Relaxed structures: Pm-3m SrTiO3(100) on Pnnm FeP2(101)

2 cells of SrTiO3(100) on 1 of FeP2(101), with [01-1] along [10-1]; the film is strained by +1.9% and +1.8% in the plane and −0.8% along its normal. The learned potential PET-MAD placed the film on the substrate, for up to three pairs of terminations. DFT then relaxed up to 6 Å on each side of the interface, with the rest of the substrate held and the rest of the film rigid, and the same atoms of each slab alone.

The interface (20 Fe, 30 O, 40 P, 10 Sr and 10 Ti atoms), relaxed in r2SCAN+rVV10:
110
Lattice="5.6158 0 0 0 5.6211 0 0 0 56" pbc="T T F"
P 5.399 3.595 7.462
P 2.589 4.847 7.46
Fe 3.391 2.865 7.806
Fe 0.584 5.574 7.804
P 4.145 0.76 7.944
P 1.336 2.056 7.944
P 4.111 3.536 9.701
P 1.305 4.899 9.699
Fe 4.841 0.008 10.109
Fe 2.03 2.805 10.108
P 2.793 0.748 10.488
P 5.598 2.064 10.489
P 2.808 3.545 12.047
P 0 4.886 12.047
Fe 3.544 0 12.452
Fe 0.736 2.811 12.452
P 1.471 0.735 12.858
P 4.279 2.076 12.858
P 1.499 3.545 14.421
P 4.307 4.886 14.421
Fe 2.235 0 14.826
Fe 5.043 2.811 14.826
P 0.163 0.735 15.232
P 2.971 2.076 15.232
P 0.191 3.545 16.795
P 2.999 4.886 16.795
Fe 0.927 0 17.2
Fe 3.735 2.811 17.2
P 4.47 0.735 17.606
P 1.662 2.076 17.606
P 4.498 3.545 19.169
P 1.69 4.886 19.169
Fe 5.234 0 19.574
Fe 2.426 2.811 19.574
P 3.162 0.735 19.98
P 0.354 2.076 19.98
P 3.19 3.545 21.543
P 0.382 4.886 21.543
Fe 3.925 0 21.948
Fe 1.117 2.811 21.948
P 1.853 0.735 22.354
P 4.661 2.076 22.354
P 1.881 3.545 23.917
P 4.689 4.886 23.917
Fe 2.617 0 24.322
Fe 5.425 2.811 24.322
P 0.553 0.738 24.718
P 3.365 2.075 24.727
P 0.567 3.564 26.292
P 3.363 4.88 26.264
Fe 4.123 2.843 26.716
Fe 1.304 5.611 26.685
P 4.814 0.733 27.124
P 2.048 2.09 27.098
P 4.911 3.496 28.725
P 2.058 4.811 28.656
P 3.634 0.649 28.981
Fe 2.853 2.746 29.104
Fe 0.113 5.542 29.333
P 0.778 2.031 29.547
O 0.417 2.5 31.117
Ti 4.271 1.292 31.239
O 3.119 2.851 31.173
Ti 1.648 4.271 31.227
O 0.05 5.383 31.285
O 2.875 0.003 31.565
O 4.455 1.448 33.148
O 1.454 4.005 33.141
Sr 1.516 1.398 33.203
Sr 4.379 4.164 33.159
O 2.957 5.511 35.004
Ti 4.363 1.426 35.083
O 2.939 2.703 35.089
Ti 1.545 4.215 35.07
O 0.163 5.546 35.065
O 0.122 2.736 35.154
Sr 1.546 1.342 37.005
O 4.354 1.342 37.005
O 1.546 4.152 37.005
Sr 4.354 4.152 37.005
Ti 4.354 1.342 38.94
O 0.142 2.747 38.94
O 2.95 2.747 38.94
Ti 1.546 4.152 38.94
O 0.142 5.557 38.94
O 2.95 5.557 38.94
Sr 1.546 1.342 40.875
O 4.354 1.342 40.875
O 1.546 4.152 40.875
Sr 4.354 4.152 40.875
Ti 4.354 1.342 42.81
O 0.142 2.747 42.81
O 2.95 2.747 42.81
Ti 1.546 4.152 42.81
O 0.142 5.557 42.81
O 2.95 5.557 42.81
Sr 1.556 1.346 44.674
O 4.349 1.338 44.724
O 1.541 4.149 44.724
Sr 4.364 4.157 44.674
Ti 4.379 1.351 46.723
O 0.142 2.743 46.674
O 2.953 2.749 46.674
Ti 1.571 4.162 46.723
O 0.145 5.56 46.674
O 2.95 5.554 46.674
Sr 1.57 1.352 48.358
Sr 4.378 4.162 48.358
O 4.342 1.336 48.598
O 1.534 4.146 48.598

The strained slab of Pm-3m SrTiO3(100) alone (30 O, 10 Sr and 10 Ti atoms), relaxed in r2SCAN+rVV10:
50
Lattice="5.6158 0 0 0 5.6211 0 0 0 30.72" pbc="T T F"
O 3.076 0.005 6.687
O 0.267 2.817 6.687
O 3.076 2.771 6.688
O 0.268 5.582 6.688
Ti 4.276 1.389 6.762
Ti 1.468 4.2 6.762
Sr 1.522 1.391 8.469
Sr 4.33 4.201 8.469
O 4.455 1.388 8.586
O 1.646 4.198 8.586
Ti 4.291 1.391 10.535
O 0.232 2.802 10.524
O 3.039 2.784 10.523
Ti 1.483 4.202 10.535
O 0.232 5.595 10.523
O 3.039 5.613 10.524
Sr 1.594 1.389 12.446
O 4.402 1.389 12.446
O 1.594 4.199 12.446
Sr 4.402 4.199 12.446
Ti 4.402 1.389 14.381
O 0.19 2.794 14.381
O 2.998 2.794 14.381
Ti 1.594 4.199 14.381
O 0.19 5.605 14.381
O 2.998 5.605 14.381
Sr 1.594 1.389 16.316
O 4.402 1.389 16.316
O 1.594 4.199 16.316
Sr 4.402 4.199 16.316
Ti 4.402 1.389 18.252
O 0.19 2.794 18.252
O 2.998 2.794 18.252
Ti 1.594 4.199 18.252
O 0.19 5.605 18.252
O 2.998 5.605 18.252
Sr 1.604 1.393 20.116
Sr 4.412 4.204 20.116
O 4.397 1.385 20.166
O 1.589 4.196 20.166
O 0.189 2.79 22.116
O 3.001 2.797 22.115
O 0.193 5.607 22.115
O 2.997 5.601 22.116
Ti 4.427 1.398 22.165
Ti 1.619 4.209 22.165
Sr 1.618 1.399 23.8
Sr 4.426 4.21 23.8
O 4.39 1.383 24.039
O 1.582 4.193 24.039

The interface (20 Fe, 30 O, 40 P, 10 Sr and 10 Ti atoms), relaxed in r2SCAN+rVV10:
110
Lattice="5.6158 0 0 0 5.6211 0 0 0 56" pbc="T T F"
P 5.399 3.595 7.203
P 2.589 4.847 7.201
Fe 3.391 2.865 7.548
Fe 0.584 5.574 7.545
P 4.145 0.76 7.686
P 1.336 2.056 7.686
P 4.111 3.536 9.443
P 1.305 4.899 9.44
Fe 2.03 2.805 9.85
Fe 4.841 0.008 9.851
P 2.793 0.748 10.23
P 5.598 2.064 10.23
P 2.808 3.545 11.788
P 0 4.886 11.788
Fe 3.544 0 12.194
Fe 0.736 2.811 12.194
P 1.471 0.735 12.599
P 4.279 2.076 12.599
P 1.499 3.545 14.162
P 4.307 4.886 14.162
Fe 2.235 0 14.568
Fe 5.043 2.811 14.568
P 0.163 0.735 14.973
P 2.971 2.076 14.973
P 0.191 3.545 16.536
P 2.999 4.886 16.536
Fe 0.927 0 16.942
Fe 3.735 2.811 16.942
P 4.47 0.735 17.347
P 1.662 2.076 17.347
P 4.498 3.545 18.91
P 1.69 4.886 18.91
Fe 5.234 0 19.316
Fe 2.426 2.811 19.316
P 3.162 0.735 19.721
P 0.354 2.076 19.721
P 3.19 3.545 21.284
P 0.382 4.886 21.284
Fe 3.925 0 21.69
Fe 1.117 2.811 21.69
P 1.853 0.735 22.095
P 4.661 2.076 22.095
P 1.881 3.545 23.658
P 4.689 4.886 23.658
Fe 2.617 0 24.064
Fe 5.425 2.811 24.064
P 0.557 0.731 24.474
P 3.359 2.084 24.48
P 0.575 3.557 26.039
P 3.387 4.898 26.021
Fe 4.15 2.842 26.436
Fe 1.333 5.619 26.446
P 4.865 0.772 26.787
P 2.054 2.069 26.828
P 4.744 3.582 28.575
P 1.924 4.861 28.556
Fe 5.495 0.084 28.702
Fe 2.678 2.754 28.742
P 3.497 0.744 29.016
P 0.656 2.068 29.475
O 0.544 2.295 31.16
O 3.207 4.901 31.585
Sr 0.589 5.039 31.571
Sr 3.376 2.329 31.663
O 4.75 0.843 33.321
Ti 3.378 5.095 33.34
O 1.908 0.849 33.381
O 4.784 3.622 33.396
Ti 0.567 2.263 33.483
O 1.902 3.582 33.464
O 0.494 2.188 35.33
Sr 3.349 2.251 35.396
O 3.333 5.039 35.362
Sr 0.545 5.051 35.379
O 1.929 0.821 37.281
O 4.737 0.821 37.281
Ti 0.525 2.226 37.281
O 1.929 3.631 37.281
O 4.737 3.631 37.281
Ti 3.333 5.036 37.281
O 0.525 2.226 39.216
Sr 3.333 2.226 39.216
Sr 0.525 5.036 39.216
O 3.333 5.036 39.216
O 1.929 0.821 41.151
O 4.737 0.821 41.151
Ti 0.525 2.226 41.151
O 1.929 3.631 41.151
O 4.737 3.631 41.151
Ti 3.333 5.036 41.151
O 0.525 2.226 43.086
Sr 3.333 2.226 43.086
Sr 0.525 5.036 43.086
O 3.333 5.036 43.086
O 1.973 0.805 45.009
O 4.783 0.826 45.007
Ti 0.413 2.23 44.991
O 1.975 3.636 45.007
O 4.781 3.616 45.009
Ti 3.221 5.041 44.991
O 0.566 2.208 46.944
O 3.374 5.019 46.944
Sr 3.285 2.259 47.063
Sr 0.477 5.07 47.063
O 1.985 0.767 48.839
O 4.771 0.792 48.847
Ti 0.465 2.299 48.762
O 1.963 3.603 48.847
O 4.793 3.578 48.839
Ti 3.273 5.109 48.762

The strained slab of Pm-3m SrTiO3(100) alone (30 O, 10 Sr and 10 Ti atoms), relaxed in r2SCAN+rVV10:
50
Lattice="5.6158 0 0 0 5.6211 0 0 0 30.72" pbc="T T F"
O 0.541 2.221 6.68
O 3.352 5.031 6.68
Sr 3.358 2.318 6.918
Sr 0.549 5.128 6.918
O 4.748 0.849 8.61
O 1.958 0.851 8.608
Ti 0.548 2.317 8.56
O 1.94 3.66 8.608
O 4.765 3.66 8.61
Ti 3.356 5.127 8.56
O 0.545 2.241 10.549
O 3.351 5.052 10.549
Sr 3.352 2.276 10.606
Sr 0.545 5.087 10.606
O 1.948 0.85 12.469
O 4.756 0.85 12.469
Ti 0.544 2.255 12.469
O 1.948 3.66 12.469
O 4.756 3.66 12.469
Ti 3.352 5.066 12.469
O 0.544 2.255 14.404
Sr 3.352 2.255 14.404
Sr 0.544 5.066 14.404
O 3.352 5.066 14.404
O 1.948 0.85 16.34
O 4.756 0.85 16.34
Ti 0.544 2.255 16.34
O 1.948 3.66 16.34
O 4.756 3.66 16.34
Ti 3.352 5.066 16.34
O 0.544 2.255 18.275
Sr 3.352 2.255 18.275
Sr 0.544 5.066 18.275
O 3.352 5.066 18.275
O 1.992 0.835 20.197
O 4.802 0.855 20.195
Ti 0.432 2.26 20.179
O 4.8 3.645 20.197
O 1.994 3.666 20.195
Ti 3.24 5.07 20.179
O 0.585 2.238 22.132
O 3.393 5.048 22.132
Sr 3.304 2.288 22.252
Sr 0.496 5.099 22.252
O 2.004 0.797 24.027
O 4.79 0.822 24.035
Ti 0.484 2.328 23.95
O 1.982 3.632 24.035
O 4.812 3.607 24.027
Ti 3.292 5.139 23.95
